Relaxed structures: Cu2WS4 on BiClTe

In the stack, the two sheets are strained by up to about 3% to share a cell.

The stack (Bi15Cl15Cu16S32Te15W8), relaxed in r2SCAN+rVV10:
101
Lattice="15.2875 0 0 -0.2951 15.2846 0 0 0 23.3961" pbc="T T F"
Cl 8.84 0.323 6.994
Cl 4.736 1.352 6.991
Cl 0.632 2.369 6.992
Cl 11.832 3.383 6.997
Cl 7.734 4.405 6.997
Cl 3.637 5.431 6.992
Cl 14.832 6.445 6.996
Cl 10.733 7.458 7.001
Cl 6.644 8.477 6.996
Cl 2.546 9.502 6.997
Cl 13.735 10.519 7.002
Cl 9.645 11.528 6.996
Cl 5.547 12.551 6.994
Cl 1.443 13.578 6.996
Cl 12.634 14.591 6.998
Bi 15.285 -0.001 8.619
Bi 11.192 1.016 8.628
Bi 7.098 2.035 8.612
Bi 2.995 3.06 8.603
Bi 14.185 4.077 8.624
Bi 10.095 5.093 8.633
Bi 5.997 6.115 8.62
Bi 1.898 7.135 8.625
Bi 13.093 8.149 8.637
Bi 9 9.167 8.634
Bi 4.903 10.188 8.625
Bi 0.804 11.204 8.628
Bi 11.996 12.222 8.634
Bi 7.904 13.241 8.622
Bi 3.805 14.261 8.607
Te 2.358 0.7 10.368
Te 13.544 1.717 10.398
Te 9.442 2.718 10.395
Te 5.338 3.739 10.372
Te 1.248 4.771 10.389
Te 12.441 5.786 10.412
Te 8.341 6.795 10.405
Te 4.248 7.821 10.398
Te 0.157 8.846 10.408
Te 11.351 9.859 10.417
Te 7.256 10.873 10.402
Te 3.167 11.903 10.387
Te 14.355 12.928 10.401
Te 10.253 13.931 10.403
Te 6.159 14.946 10.375
S 2.138 0.165 13.841
S 6.12 0.174 13.839
S 9.765 0.181 13.801
S 13.781 0.158 13.809
S 2.254 3.981 13.813
S 5.895 3.999 13.843
S 9.883 3.997 13.812
S 13.524 3.994 13.802
S 1.979 7.815 13.801
S 5.997 7.811 13.803
S 9.633 7.82 13.809
S 13.631 7.807 13.801
S 2.08 11.627 13.825
S 5.715 11.643 13.8
S 9.733 11.629 13.8
S 13.373 11.632 13.808
W 0.307 0.166 15.119
W 7.953 0.174 15.115
Cu 2.185 2.083 15.106
Cu 6.009 2.086 15.116
Cu 9.83 2.086 15.097
Cu 13.651 2.081 15.093
W 4.065 3.992 15.124
W 11.705 3.994 15.105
Cu 2.114 5.904 15.096
Cu 5.933 5.914 15.106
Cu 9.759 5.908 15.101
Cu 13.578 5.903 15.095
W 0.161 7.811 15.104
W 7.812 7.817 15.107
Cu 2.038 9.719 15.101
Cu 5.861 9.727 15.094
Cu 9.681 9.728 15.098
Cu 13.503 9.722 15.098
W 3.905 11.633 15.114
W 11.552 11.633 15.104
Cu 1.962 13.542 15.113
Cu 5.786 13.543 15.103
Cu 9.608 13.547 15.092
Cu 13.429 13.541 15.098
S 0.273 1.996 16.396
S 7.929 1.997 16.403
S 4.089 2.166 16.407
S 11.733 2.169 16.389
S 4.023 5.821 16.401
S 11.674 5.816 16.394
S 0.194 5.987 16.39
S 7.841 5.992 16.394
S 0.129 9.634 16.392
S 7.774 9.64 16.393
S 3.946 9.806 16.395
S 11.583 9.811 16.393
S 3.879 13.457 16.4
S 11.52 13.457 16.39
S 0.04 13.627 16.406
S 7.695 13.629 16.394
